Relaxed structures: P-6m2 NbN(10-10) on Pm-3m RuAl(110)

3 cells of NbN(10-10) on 2 of RuAl(110), with [1-210] along [001]; the film is strained by +1.0% and −2.2% in the plane and +0.3% along its normal. The learned potential PET-MAD placed the film on the substrate, for up to three pairs of terminations. DFT then relaxed up to 6 Å on each side of the interface, with the rest of the substrate held and the rest of the film rigid, and the same atoms of each slab alone.

The strained slab of P-6m2 NbN(10-10) alone (15 N and 15 Nb atoms), relaxed in r2SCAN+rVV10:
30
Lattice="2.9786 0 0 0 8.4249 0 0 0 24" pbc="T T F"
N 2.423 0.003 6.559
N 2.423 2.811 6.559
N 2.423 5.62 6.559
Nb 0.934 1.407 7.169
Nb 0.934 4.216 7.169
Nb 0.934 7.024 7.169
N 0.935 0.003 8.929
N 0.935 2.811 8.929
N 0.934 5.62 8.929
Nb 2.424 1.407 9.776
Nb 2.424 4.215 9.776
Nb 2.424 7.024 9.776
N 2.425 0.003 11.496
N 2.425 2.811 11.496
N 2.425 5.619 11.496
Nb 0.933 1.407 12.348
Nb 0.933 4.215 12.348
Nb 0.933 7.024 12.348
N 0.932 0.003 14.059
N 0.932 2.812 14.059
N 0.932 5.62 14.059
Nb 2.421 1.408 14.917
Nb 2.421 4.216 14.917
Nb 2.421 7.024 14.917
N 2.422 0.003 16.609
N 2.422 2.811 16.609
N 2.422 5.619 16.609
Nb 0.933 1.411 17.455
Nb 0.933 4.219 17.455
Nb 0.933 7.028 17.455
